Relaxed point defects in Sc4Ti3O12 (P-1)

Each is one defect in a periodic cell, named by the atoms that it adds and removes. Nearby atoms may have rearranged, and its site needn't be the most stable one. Unless it was free, the lattice is the bulk crystal's, which may come from another functional.

One interstitial Mg atom (MgO72Sc24Ti18), relaxed in r2SCAN:
115
Lattice="-6.7782 5.9592 0.0041 2.0635 2.3212 -11.6603 -10.8442 -5.9591 0.0344" pbc="T T T"
O -4.462 3.25 -11.298
O -9.419 -2.697 -11.191
O -7.401 -1.17 -11.19
O -8.323 4.722 -11.169
O -2.425 4.726 -11.234
O -10.36 3.239 -11.116
Sc -6.347 4.007 -11.027
Sc -0.463 4.033 -11.021
Sc -12.235 4.052 -11.033
Ti -4.443 1.222 -10.714
Ti -10.384 1.195 -10.559
Ti -5.356 7.139 -10.649
O -12.307 1.564 -10.547
O -6.362 1.599 -10.522
O -0.487 1.555 -10.541
O -10.099 -0.516 -9.767
O -4.285 -0.472 -9.805
O -5.126 5.44 -9.804
Sc -8.33 -1.789 -9.495
Sc -3.371 4.136 -9.539
Sc -9.307 4.201 -9.451
O -3.18 1.989 -9.441
O -14.997 1.979 -9.303
O -9.095 2.022 -9.204
O -6.213 -2.311 -9.089
O -1.198 3.632 -9.051
O -7.05 3.683 -9.045
Ti -13.137 1.72 -8.704
Ti -1.38 1.736 -8.696
Ti -7.196 1.821 -8.652
O -13.459 -0.222 -8.264
O -8.51 5.781 -8.336
O -7.543 -0.162 -8.205
O -11.368 1.277 -8.222
Sc -5.413 -0.667 -8.059
O 0.34 1.304 -8.117
O -5.468 1.384 -8.106
Sc -6.125 5.219 -7.961
Sc -11.118 -0.775 -7.944
O -9.34 -1.956 -7.673
O -4.366 4.005 -7.676
O -10.399 4.026 -7.643
Sc -9.867 2.087 -7.104
Sc -9.107 -3.807 -6.907
O -13.792 1.977 -6.905
O -2.099 1.861 -6.829
O -7.817 2.185 -6.843
Sc -4.19 2.168 -6.766
Ti -14.109 -0.704 -6.487
Ti -2.237 -0.355 -6.459
Ti -8.18 -0.821 -6.423
O -9.876 0.128 -6.356
O -6.257 -1.453 -6.283
O -12.169 -1.341 -6.253
O -7.182 4.769 -6.259
O -4.922 6.102 -6.282
O -4.126 0.119 -6.149
Mg -11.169 4.139 -5.81
O -11.438 2.198 -5.476
O -8.379 -2.456 -5.365
O -3.394 3.657 -5.371
O -10.64 -3.786 -5.342
O -5.686 2.187 -5.267
O -9.305 3.768 -5.341
Ti -13.325 2.668 -5.166
Ti -7.382 3.137 -5.199
Ti -1.454 3.019 -5.138
Sc -11.372 0.147 -4.857
O -7.744 0.131 -4.78
O -13.464 0.455 -4.795
O -1.772 0.338 -4.72
Sc -6.457 6.122 -4.719
Sc -5.694 0.229 -4.519
O -5.162 -1.71 -3.98
O -6.221 4.272 -3.951
O -11.197 -1.689 -3.947
Sc -9.438 -2.903 -3.662
Sc -4.445 3.089 -3.68
Sc -10.149 2.984 -3.565
O -10.095 0.932 -3.518
O -15.902 1.01 -3.507
O -4.195 1.039 -3.399
O -8.018 2.477 -3.417
O -2.103 2.538 -3.36
O -7.054 -3.466 -3.289
Ti -8.367 0.494 -2.971
Ti -14.182 0.579 -2.926
Ti -2.424 0.595 -2.92
O -8.513 -1.368 -2.579
O -14.365 -1.317 -2.573
O -9.348 4.626 -2.533
O -6.469 0.293 -2.42
O -0.565 0.337 -2.321
Sc -6.255 -1.886 -2.172
O -12.383 0.325 -2.182
Sc -12.192 -1.822 -2.084
Sc -7.232 4.104 -2.13
O -5.464 2.831 -1.856
O -10.436 -3.124 -1.82
O -11.278 2.788 -1.819
O -9.201 0.717 -1.101
O -15.075 0.76 -1.083
O -3.255 0.751 -1.076
Ti -5.177 1.119 -1.065
Ti -10.206 -4.824 -0.974
Ti -11.12 1.093 -0.91
Sc -15.1 -1.718 -0.602
Sc -9.215 -1.692 -0.596
Sc -3.328 -1.735 -0.59
O -7.239 -2.406 -0.455
O -5.203 -0.924 -0.507
O -13.138 -2.412 -0.39
O -8.161 3.486 -0.434
O -6.143 5.012 -0.433
O -11.1 -0.935 -0.325

One interstitial Mg atom (MgO72Sc24Ti18, charge +1, atomic moments summing to 0.9 μB), loosely relaxed in r2SCAN:
115
Lattice="-6.7782 5.9592 0.0041 2.0635 2.3212 -11.6603 -10.8442 -5.9591 0.0344" pbc="T T T"
O -4.46 3.25 -11.31
O -9.417 -2.698 -11.189
O -7.399 -1.171 -11.192
O -8.323 4.715 -11.168
O -2.424 4.722 -11.238
O -10.359 3.234 -11.111
Sc -6.346 4.004 -11.029
Sc -0.46 4.034 -11.022
Sc -12.232 4.057 -11.038
Ti -4.44 1.223 -10.717
Ti -5.356 7.135 -10.651
Ti -10.388 1.193 -10.555
O -12.308 1.554 -10.544
O -6.359 1.6 -10.52
O -0.485 1.556 -10.541
O -10.097 -0.513 -9.767
O -4.285 -0.468 -9.807
O -5.126 5.44 -9.804
Sc -8.325 -1.791 -9.498
Sc -3.37 4.138 -9.543
O -3.183 1.99 -9.443
Sc -9.308 4.201 -9.447
O -14.991 1.972 -9.303
O -9.09 2.018 -9.197
O -6.209 -2.315 -9.09
O -1.196 3.629 -9.048
O -7.046 3.678 -9.042
Ti -13.133 1.731 -8.696
Ti -1.379 1.739 -8.7
Ti -7.189 1.828 -8.645
O -13.454 -0.225 -8.263
O -8.508 5.783 -8.338
O -7.543 -0.165 -8.203
O -11.368 1.278 -8.223
Sc -5.409 -0.669 -8.056
O 0.34 1.303 -8.115
O -5.475 1.388 -8.098
Sc -6.127 5.219 -7.96
Sc -11.12 -0.773 -7.943
O -9.332 -1.954 -7.672
O -4.361 4.007 -7.676
O -10.402 4.021 -7.645
Sc -9.869 2.09 -7.103
Sc -9.107 -3.807 -6.907
O -13.793 1.973 -6.91
O -2.093 1.864 -6.831
O -7.815 2.185 -6.841
Sc -4.184 2.168 -6.766
Ti -14.113 -0.706 -6.493
Ti -2.244 -0.345 -6.466
Ti -8.186 -0.827 -6.427
O -9.872 0.128 -6.356
O -6.266 -1.449 -6.286
O -7.186 4.768 -6.256
O -4.919 6.099 -6.282
O -12.174 -1.338 -6.25
O -4.129 0.119 -6.151
Mg -11.171 4.137 -5.809
O -11.434 2.196 -5.472
O -8.377 -2.452 -5.368
O -3.389 3.653 -5.374
O -10.644 -3.784 -5.341
O -5.691 2.188 -5.268
O -9.296 3.765 -5.337
Ti -13.32 2.659 -5.158
Ti -7.377 3.142 -5.196
Ti -1.449 3.021 -5.131
Sc -11.379 0.148 -4.857
O -7.747 0.13 -4.782
O -13.47 0.452 -4.794
O -1.77 0.342 -4.714
Sc -6.455 6.122 -4.716
Sc -5.693 0.225 -4.52
O -5.159 -1.705 -3.977
O -6.231 4.269 -3.952
O -11.202 -1.692 -3.948
Sc -9.434 -2.904 -3.664
Sc -4.443 3.088 -3.681
Sc -10.153 2.985 -3.567
O -10.087 0.928 -3.525
O -15.902 1.012 -3.508
O -4.195 1.037 -3.399
O -8.02 2.481 -3.421
O -2.109 2.54 -3.361
O -7.054 -3.468 -3.286
Ti -8.373 0.488 -2.979
Ti -14.183 0.576 -2.923
Ti -2.429 0.584 -2.928
O -8.516 -1.363 -2.582
O -14.367 -1.315 -2.576
O -9.353 4.63 -2.534
O -6.472 0.298 -2.427
O -0.572 0.344 -2.321
Sc -6.254 -1.886 -2.177
O -12.379 0.325 -2.181
Sc -12.192 -1.823 -2.081
Sc -7.237 4.107 -2.125
O -5.466 2.828 -1.856
O -10.436 -3.125 -1.82
O -11.278 2.783 -1.817
O -9.203 0.715 -1.104
O -15.077 0.76 -1.083
O -3.254 0.761 -1.079
Ti -5.174 1.123 -1.069
Ti -10.206 -4.819 -0.973
Ti -11.122 1.093 -0.907
Sc -15.103 -1.719 -0.602
Sc -9.216 -1.689 -0.595
Sc -3.33 -1.742 -0.586
O -7.239 -2.4 -0.455
O -5.202 -0.918 -0.513
O -13.139 -2.407 -0.386
O -8.163 3.486 -0.432
O -6.145 5.014 -0.435
O -11.102 -0.935 -0.314

One interstitial Mg atom (MgO72Sc24Ti18, charge +2), relaxed in HSE06:
115
Lattice="-6.7782 5.9592 0.0041 2.0635 2.3212 -11.6603 -10.8442 -5.9591 0.0344" pbc="T T T"
Mg -9.228 -0.671 -11.615
O -9.323 -2.64 -11.367
O -4.458 3.274 -11.234
O -2.393 4.61 -11.2
O -8.31 4.757 -11.155
Sc -0.53 3.731 -11.068
Sc -5.499 -1.731 -11.02
O -10.39 3.286 -11.049
Sc -6.35 4.026 -10.978
O -7.386 -0.851 -10.942
Ti -5.294 7.136 -10.737
Ti -4.419 1.274 -10.584
O -0.378 1.604 -10.553
O -12.286 1.424 -10.517
O -6.314 1.739 -10.467
Ti -10.433 1.412 -10.221
O -10.071 -0.449 -9.833
O -5.133 5.502 -9.8
O -4.267 -0.416 -9.747
Sc -3.353 4.191 -9.479
Sc -8.187 -1.817 -9.373
O -14.925 1.979 -9.373
Sc -9.247 4.288 -9.425
O -3.21 2.051 -9.273
O -6.138 -2.328 -9.053
O -9.092 2.141 -9.103
O -1.159 3.631 -9.043
O -7.047 3.714 -8.99
Ti -13.164 1.73 -8.629
Ti -7.175 1.847 -8.563
Ti -1.343 1.784 -8.54
O -11.3 1.342 -8.286
O -13.425 -0.186 -8.186
O -8.506 5.811 -8.17
O -7.549 -0.182 -8.122
O -5.507 1.363 -8.057
Sc -11.119 -0.753 -7.973
O 0.358 1.347 -8.034
Sc -5.279 -0.716 -7.912
Sc -6.145 5.26 -7.907
O -4.38 4.072 -7.65
O -9.343 -1.943 -7.65
O -10.298 4.07 -7.631
O -13.755 2.087 -6.877
Sc -9.933 2.202 -6.933
Sc -4.099 2.206 -6.867
Sc -9.098 -3.777 -6.781
O -7.826 2.136 -6.821
O -1.986 2.135 -6.832
Ti -8.266 -0.75 -6.432
Ti -14.131 -0.717 -6.398
Ti -9.183 5.218 -6.416
O -9.899 0.169 -6.331
O -4.04 0.167 -6.278
O -12.137 -1.279 -6.23
O -6.28 -1.341 -6.215
O -7.179 4.677 -6.215
O -4.913 6.124 -6.221
O -11.539 2.139 -5.374
O -9.275 3.586 -5.382
O -3.393 3.644 -5.386
O -8.381 -2.375 -5.336
O -5.635 2.138 -5.327
O -10.619 -3.825 -5.237
Ti -6.387 -2.938 -5.168
Ti -7.269 3.043 -5.183
Ti -1.409 3.054 -5.171
Sc -11.421 0.122 -4.785
O -7.685 0.169 -4.769
O -1.85 0.167 -4.781
Sc -5.572 0.098 -4.743
O -13.543 0.22 -4.69
Sc -6.521 6.061 -4.666
O -6.155 4.193 -3.965
O -5.296 -1.766 -3.949
O -11.176 -1.714 -3.918
Sc -10.306 3.003 -3.69
Sc -4.396 3.019 -3.691
Sc -9.4 -2.904 -3.595
O -10.03 0.956 -3.571
O -4.169 0.94 -3.549
O -2.125 2.483 -3.479
O -7.093 -3.469 -3.381
O -7.946 2.451 -3.428
O -15.997 0.959 -3.279
Ti -8.33 0.519 -3.063
Ti -2.501 0.459 -3.04
Ti -14.13 0.574 -2.934
O -8.514 -1.329 -2.559
O -9.405 4.548 -2.607
O -14.378 -1.328 -2.515
O -0.583 0.163 -2.503
O -6.47 0.254 -2.316
Sc -12.331 -1.841 -2.193
O -12.368 0.324 -2.197
Sc -7.207 3.975 -2.174
Sc -6.324 -1.886 -2.12
O -5.405 2.718 -1.854
O -11.32 2.762 -1.798
O -10.448 -3.208 -1.735
Ti -10.082 -5.07 -1.355
O -3.365 0.563 -1.134
O -15.007 0.884 -1.052
O -9.299 0.699 -1.049
Ti -5.258 1.03 -1.011
Ti -11.157 1.132 -0.864
O -13.134 -2.809 -0.627
Sc -3.323 -1.719 -0.624
O -6.059 4.98 -0.553
Sc -15.018 -1.928 -0.55
Sc -9.145 -1.429 -0.533
O -7.283 -2.306 -0.399
O -5.216 -0.972 -0.358
O -8.14 3.507 -0.443
O -11.199 -1.022 -0.202

One interstitial Mg atom (MgO72Sc24Ti18, charge +1, atomic moments summing to 0.9 μB), loosely relaxed in HSE06:
115
Lattice="-6.7782 5.9592 0.0041 2.0635 2.3212 -11.6603 -10.8442 -5.9591 0.0344" pbc="T T T"
O -9.359 -2.677 -11.256
O -4.475 3.268 -11.242
O -2.404 4.604 -11.201
O -8.317 4.749 -11.152
Sc -0.544 3.71 -11.06
Sc -5.484 -1.728 -11.024
O -7.395 -0.911 -10.982
O -10.389 3.287 -11.037
Sc -6.364 4.02 -10.983
Ti -5.303 7.137 -10.725
Ti -4.443 1.278 -10.594
O -12.278 1.406 -10.512
O -0.428 1.578 -10.547
O -6.342 1.719 -10.473
Ti -10.421 1.406 -10.22
O -10.068 -0.449 -9.834
O -5.144 5.49 -9.795
O -4.268 -0.41 -9.748
Sc -3.369 4.196 -9.479
Sc -8.203 -1.842 -9.386
Sc -9.249 4.284 -9.423
O -14.925 1.96 -9.336
O -3.22 2.056 -9.279
O -6.141 -2.333 -9.057
O -9.095 2.142 -9.087
O -1.165 3.631 -9.04
O -7.05 3.711 -8.99
Ti -13.16 1.726 -8.626
Ti -7.179 1.84 -8.565
Ti -1.347 1.78 -8.558
O -11.299 1.34 -8.271
O -13.427 -0.186 -8.19
O -8.507 5.807 -8.168
O -7.55 -0.185 -8.136
O -5.508 1.362 -8.057
Sc -11.116 -0.75 -7.977
O 0.356 1.348 -8.044
Sc -5.284 -0.717 -7.915
Sc -6.144 5.259 -7.905
O -9.345 -1.946 -7.654
O -4.387 4.073 -7.653
O -10.304 4.069 -7.628
O -13.749 2.087 -6.87
Sc -9.929 2.202 -6.929
Sc -4.097 2.214 -6.873
Sc -9.095 -3.779 -6.785
O -7.823 2.138 -6.818
O -1.992 2.133 -6.843
Ti -8.26 -0.75 -6.436
Ti -14.123 -0.7 -6.385
Ti -9.182 5.221 -6.413
O -9.893 0.168 -6.334
O -4.04 0.172 -6.281
O -12.139 -1.273 -6.25
O -6.278 -1.334 -6.216
O -7.178 4.679 -6.211
O -4.919 6.127 -6.229
O -11.535 2.148 -5.379
O -9.273 3.587 -5.379
O -3.395 3.652 -5.395
O -10.625 -3.825 -5.254
O -8.379 -2.367 -5.344
O -5.632 2.149 -5.329
Ti -6.388 -2.938 -5.163
Ti -7.266 3.05 -5.172
Ti -1.408 3.059 -5.186
Sc -11.436 0.129 -4.789
O -7.675 0.187 -4.781
O -1.852 0.162 -4.786
Sc -5.561 0.11 -4.738
O -13.537 0.22 -4.701
Sc -6.518 6.071 -4.65
O -5.287 -1.756 -3.952
O -11.179 -1.706 -3.961
O -6.155 4.202 -3.958
Sc -10.31 3.002 -3.688
Sc -4.383 3.02 -3.692
Sc -9.414 -2.897 -3.59
O -10.018 0.961 -3.592
O -4.161 0.955 -3.553
O -2.12 2.492 -3.504
O -7.065 -3.464 -3.387
O -7.939 2.463 -3.417
O -15.959 0.973 -3.337
Ti -8.322 0.529 -3.074
Ti -2.481 0.441 -3.031
Ti -14.161 0.576 -2.899
O -8.477 -1.318 -2.584
O -9.421 4.541 -2.608
O -14.372 -1.327 -2.519
O -0.624 0.182 -2.484
O -6.458 0.265 -2.331
Sc -12.297 -1.856 -2.21
O -12.32 0.298 -2.214
Sc -7.195 4.005 -2.151
Sc -6.325 -1.88 -2.127
O -5.396 2.72 -1.861
O -10.437 -3.048 -1.774
O -11.328 2.754 -1.798
Ti -10.051 -5.06 -1.285
O -3.375 0.552 -1.133
O -9.317 0.68 -1.059
O -14.884 0.903 -1.061
Ti -5.258 1.034 -1.018
Ti -11.175 1.11 -0.869
O -13.132 -2.841 -0.648
Sc -15.01 -1.93 -0.554
Sc -3.34 -1.734 -0.62
Sc -9.175 -1.46 -0.577
O -6.07 4.907 -0.486
O -7.294 -2.293 -0.403
O -5.23 -0.972 -0.363
O -8.166 3.498 -0.444
O -11.215 -1.025 -0.151
Mg -11.3 -3.025 0.023

One interstitial Li atom (LiO72Sc24Ti18, charge +1), loosely relaxed in r2SCAN:
115
Lattice="-6.7782 5.9592 0.0041 2.0635 2.3212 -11.6603 -10.8442 -5.9591 0.0344" pbc="T T T"
Li -9.241 -0.637 -11.619
O -9.337 -2.616 -11.358
O -4.474 3.276 -11.244
O -2.414 4.649 -11.214
O -8.317 4.779 -11.165
O -10.394 3.3 -11.078
Sc -0.492 3.842 -11.065
Sc -5.501 -1.755 -11.024
O -7.399 -0.938 -11.049
Sc -6.367 4.023 -10.994
Ti -5.314 7.155 -10.733
Ti -4.45 1.275 -10.613
O -0.41 1.63 -10.568
O -12.319 1.475 -10.534
O -6.361 1.708 -10.487
Ti -10.422 1.339 -10.318
O -10.074 -0.477 -9.83
O -4.266 -0.416 -9.76
O -5.141 5.502 -9.803
Sc -8.269 -1.782 -9.466
Sc -3.367 4.201 -9.497
Sc -9.263 4.273 -9.451
O -14.965 2.004 -9.356
O -3.225 2.055 -9.286
O -6.163 -2.301 -9.054
O -9.103 2.117 -9.148
O -1.178 3.661 -9.05
O -7.063 3.717 -9.005
Ti -13.163 1.765 -8.665
Ti -7.199 1.833 -8.594
Ti -1.361 1.799 -8.576
O -11.312 1.351 -8.299
O -13.436 -0.173 -8.206
O -7.569 -0.159 -8.185
O -8.507 5.818 -8.199
O -5.502 1.376 -8.078
O 0.359 1.364 -8.065
Sc -11.136 -0.73 -7.974
Sc -5.291 -0.698 -7.931
Sc -6.162 5.274 -7.926
O -9.356 -1.925 -7.663
O -4.395 4.079 -7.66
O -10.312 4.075 -7.648
O -13.753 2.09 -6.873
Sc -9.947 2.209 -6.948
Sc -4.102 2.217 -6.876
Sc -9.094 -3.762 -6.815
O -7.845 2.131 -6.828
O -1.993 2.138 -6.844
Ti -8.271 -0.731 -6.463
Ti -14.134 -0.691 -6.416
Ti -9.183 5.243 -6.432
O -9.917 0.184 -6.336
O -4.053 0.181 -6.279
O -12.151 -1.27 -6.241
O -6.296 -1.316 -6.242
O -7.188 4.69 -6.233
O -4.934 6.141 -6.234
O -8.386 -2.354 -5.355
O -11.534 2.156 -5.393
O -9.282 3.609 -5.387
O -3.398 3.655 -5.385
O -10.624 -3.803 -5.266
O -5.641 2.159 -5.342
Ti -6.401 -2.932 -5.179
Ti -7.288 3.057 -5.185
Ti -1.422 3.07 -5.163
Sc -11.44 0.14 -4.786
O -7.703 0.199 -4.786
O -1.845 0.209 -4.794
Sc -5.591 0.121 -4.745
O -13.557 0.245 -4.715
Sc -6.519 6.091 -4.676
O -5.292 -1.742 -3.966
O -6.163 4.225 -3.97
O -11.183 -1.696 -3.931
Sc -10.308 3.02 -3.693
Sc -4.402 3.038 -3.693
Sc -9.405 -2.893 -3.624
O -10.052 0.97 -3.568
O -4.188 0.964 -3.546
O -7.089 -3.449 -3.388
O -7.966 2.479 -3.419
O -2.124 2.5 -3.44
O -15.994 0.995 -3.315
Ti -8.334 0.534 -3.05
Ti -2.491 0.506 -3.028
Ti -14.161 0.575 -2.933
O -8.513 -1.327 -2.58
O -9.401 4.579 -2.614
O -14.381 -1.317 -2.538
O -0.587 0.231 -2.465
O -6.467 0.279 -2.346
O -12.358 0.335 -2.219
Sc -7.211 4.028 -2.166
Sc -6.323 -1.87 -2.131
Sc -12.274 -1.837 -2.125
O -5.43 2.755 -1.866
O -10.469 -3.137 -1.762
O -11.326 2.79 -1.817
Ti -10.129 -4.947 -1.247
O -3.333 0.632 -1.14
O -9.286 0.702 -1.063
O -15.014 0.869 -1.054
Ti -5.243 1.061 -1.021
Ti -11.165 1.129 -0.882
Sc -15.042 -1.866 -0.571
Sc -3.325 -1.7 -0.632
Sc -9.204 -1.506 -0.566
O -13.145 -2.687 -0.549
O -8.155 3.506 -0.454
O -6.086 4.995 -0.529
O -7.28 -2.312 -0.413
O -5.216 -0.943 -0.387
O -11.196 -0.996 -0.225

One interstitial Li atom (LiO72Sc24Ti18, atomic moments summing to 0.9 μB), relaxed in r2SCAN:
115
Lattice="-6.7782 5.9592 0.0041 2.0635 2.3212 -11.6603 -10.8442 -5.9591 0.0344" pbc="T T T"
O -4.461 3.255 -11.271
O -9.419 -2.696 -11.194
O -7.399 -1.186 -11.191
O -10.344 3.249 -11.152
O -8.317 4.736 -11.181
O -2.427 4.737 -11.223
Sc -12.232 4.038 -11.024
Sc -6.351 4.016 -11.024
Sc -0.468 4.026 -11.031
Ti -4.453 1.21 -10.678
Ti -10.366 1.202 -10.585
Ti -5.365 7.151 -10.643
O -12.276 1.567 -10.529
O -6.366 1.589 -10.524
O -0.486 1.569 -10.541
O -10.105 -0.496 -9.771
O -4.271 -0.476 -9.795
O -5.135 5.453 -9.798
Sc -8.327 -1.784 -9.49
Sc -9.28 4.197 -9.464
Sc -3.369 4.158 -9.523
O -3.199 1.997 -9.386
O -14.988 1.991 -9.289
O -9.111 2.02 -9.217
O -6.19 -2.302 -9.065
O -1.197 3.65 -9.056
O -7.063 3.673 -9.047
Ti -13.127 1.756 -8.645
Ti -7.215 1.8 -8.638
Ti -1.384 1.763 -8.65
O -8.508 5.78 -8.285
O -13.467 -0.201 -8.228
O -7.549 -0.174 -8.211
O -11.383 1.307 -8.156
O 0.348 1.318 -8.115
O -5.486 1.373 -8.104
Sc -5.347 -0.683 -7.992
Sc -6.149 5.228 -7.958
Sc -11.128 -0.746 -7.941
O -9.357 -1.937 -7.675
O -4.381 4.015 -7.674
O -10.348 4.051 -7.639
Sc -9.912 2.148 -7.014
Sc -9.093 -3.785 -6.896
O -13.771 2.057 -6.872
O -2.047 2.011 -6.849
O -7.834 2.145 -6.849
Sc -4.15 2.168 -6.812
Ti -14.126 -0.717 -6.455
Ti -2.315 -0.577 -6.46
Ti -8.22 -0.772 -6.431
O -9.891 0.149 -6.326
O -7.168 4.709 -6.251
O -4.927 6.114 -6.291
O -6.249 -1.378 -6.237
O -12.163 -1.321 -6.248
O -4.094 0.121 -6.202
Li -11.171 4.136 -5.81
O -8.394 -2.394 -5.371
O -11.469 2.194 -5.422
O -3.399 3.639 -5.376
O -9.314 3.693 -5.387
O -10.636 -3.798 -5.331
O -5.67 2.166 -5.298
Ti -13.248 2.89 -5.164
Ti -1.436 3.034 -5.169
Ti -7.34 3.087 -5.192
Sc -11.411 0.149 -4.813
O -7.727 0.17 -4.775
O -13.514 0.309 -4.775
O -1.792 0.258 -4.752
Sc -6.469 6.1 -4.726
Sc -5.65 0.167 -4.611
O -11.181 -1.699 -3.95
O -5.215 -1.737 -3.985
O -6.204 4.253 -3.948
Sc -9.413 -2.912 -3.665
Sc -4.433 3.061 -3.683
Sc -10.215 2.999 -3.632
O -10.076 0.944 -3.52
O -15.91 0.998 -3.507
O -4.179 1.008 -3.468
O -8.013 2.49 -3.413
O -2.096 2.517 -3.396
O -7.055 -3.463 -3.337
Ti -8.346 0.516 -2.986
Ti -14.178 0.554 -2.973
Ti -2.435 0.56 -2.979
O -8.5 -1.357 -2.576
O -14.364 -1.333 -2.568
O -9.372 4.618 -2.559
O -6.452 0.296 -2.405
O -0.574 0.325 -2.336
Sc -6.281 -1.881 -2.16
O -12.363 0.319 -2.237
Sc -12.194 -1.841 -2.1
Sc -7.235 4.1 -2.134
O -5.457 2.811 -1.853
O -10.427 -3.137 -1.826
O -11.291 2.792 -1.829
O -15.075 0.748 -1.082
O -9.196 0.727 -1.099
O -3.285 0.748 -1.094
Ti -10.196 -4.835 -0.982
Ti -5.196 1.114 -1.039
Ti -11.11 1.106 -0.945
Sc -15.094 -1.711 -0.593
Sc -9.212 -1.7 -0.599
Sc -3.33 -1.721 -0.599
O -5.218 -0.933 -0.471
O -13.135 -2.422 -0.401
O -7.245 -2.419 -0.443
O -11.102 -0.938 -0.352
O -8.163 3.501 -0.433
O -6.142 5.012 -0.43

One interstitial Li atom (LiO72Sc24Ti18, charge +1), relaxed in HSE06:
115
Lattice="-6.7782 5.9592 0.0041 2.0635 2.3212 -11.6603 -10.8442 -5.9591 0.0344" pbc="T T T"
Li -9.241 -0.639 -11.621
O -9.333 -2.614 -11.362
O -4.471 3.276 -11.241
O -2.416 4.646 -11.212
O -8.316 4.777 -11.164
O -10.387 3.305 -11.083
Sc -0.493 3.847 -11.079
Sc -5.498 -1.751 -11.033
O -7.394 -0.93 -11.043
Sc -6.368 4.024 -11.004
Ti -5.309 7.145 -10.732
Ti -4.443 1.272 -10.62
O -0.386 1.631 -10.573
O -12.285 1.462 -10.527
O -6.338 1.703 -10.484
Ti -10.406 1.336 -10.327
O -10.077 -0.47 -9.831
O -4.278 -0.408 -9.761
O -5.149 5.503 -9.806
Sc -8.261 -1.782 -9.467
Sc -3.364 4.198 -9.494
Sc -9.263 4.273 -9.451
O -14.948 2.002 -9.37
O -3.221 2.055 -9.293
O -9.106 2.113 -9.156
O -6.16 -2.305 -9.066
O -1.173 3.654 -9.059
O -7.065 3.712 -9.014
Ti -13.155 1.772 -8.647
Ti -7.2 1.84 -8.583
Ti -1.36 1.807 -8.563
O -11.324 1.345 -8.277
O -13.445 -0.173 -8.193
O -7.571 -0.165 -8.168
O -8.514 5.815 -8.186
O -5.524 1.373 -8.058
O 0.343 1.356 -8.053
Sc -11.137 -0.731 -7.974
Sc -5.293 -0.701 -7.931
Sc -6.167 5.268 -7.929
O -9.35 -1.923 -7.666
O -4.394 4.079 -7.662
O -10.306 4.077 -7.65
O -13.754 2.109 -6.883
Sc -9.955 2.208 -6.948
Sc -4.109 2.217 -6.877
O -1.997 2.155 -6.853
Sc -9.096 -3.761 -6.821
O -7.85 2.147 -6.837
Ti -8.275 -0.738 -6.463
Ti -14.14 -0.701 -6.417
Ti -9.188 5.237 -6.43
O -9.907 0.18 -6.334
O -4.043 0.181 -6.287
O -12.15 -1.262 -6.233
O -6.293 -1.31 -6.231
O -7.186 4.691 -6.225
O -4.924 6.14 -6.246
O -8.388 -2.358 -5.362
O -11.546 2.156 -5.379
O -9.286 3.607 -5.395
O -3.4 3.649 -5.394
O -10.633 -3.799 -5.263
O -5.652 2.161 -5.335
Ti -6.395 -2.92 -5.177
Ti -7.286 3.062 -5.187
Ti -1.418 3.077 -5.163
Sc -11.439 0.139 -4.777
O -7.698 0.183 -4.774
O -1.842 0.19 -4.785
Sc -5.585 0.122 -4.743
O -13.559 0.229 -4.706
Sc -6.514 6.091 -4.676
O -5.294 -1.74 -3.965
O -6.17 4.224 -3.969
O -11.188 -1.697 -3.927
Sc -10.302 3.026 -3.69
Sc -4.402 3.042 -3.694
Sc -9.402 -2.891 -3.621
O -10.035 0.976 -3.577
O -4.168 0.968 -3.565
O -2.122 2.505 -3.458
O -7.083 -3.448 -3.401
O -7.962 2.482 -3.433
O -15.982 0.997 -3.333
Ti -8.334 0.528 -3.062
Ti -2.492 0.499 -3.039
Ti -14.167 0.569 -2.948
O -8.517 -1.32 -2.57
O -9.403 4.585 -2.604
O -14.382 -1.312 -2.527
O -0.585 0.232 -2.462
O -6.47 0.281 -2.338
O -12.372 0.337 -2.21
Sc -7.211 4.027 -2.167
Sc -6.325 -1.865 -2.133
Sc -12.28 -1.837 -2.124
O -5.416 2.746 -1.866
O -10.464 -3.145 -1.762
O -11.318 2.786 -1.815
Ti -10.143 -4.947 -1.242
O -3.355 0.638 -1.143
O -9.308 0.7 -1.058
O -15.044 0.88 -1.06
Ti -5.249 1.065 -1.013
Ti -11.168 1.137 -0.885
O -13.149 -2.69 -0.552
Sc -15.043 -1.868 -0.561
Sc -3.326 -1.7 -0.622
Sc -9.201 -1.508 -0.551
O -8.156 3.505 -0.457
O -6.093 4.986 -0.529
O -7.277 -2.308 -0.414
O -5.219 -0.944 -0.389
O -11.203 -1 -0.224
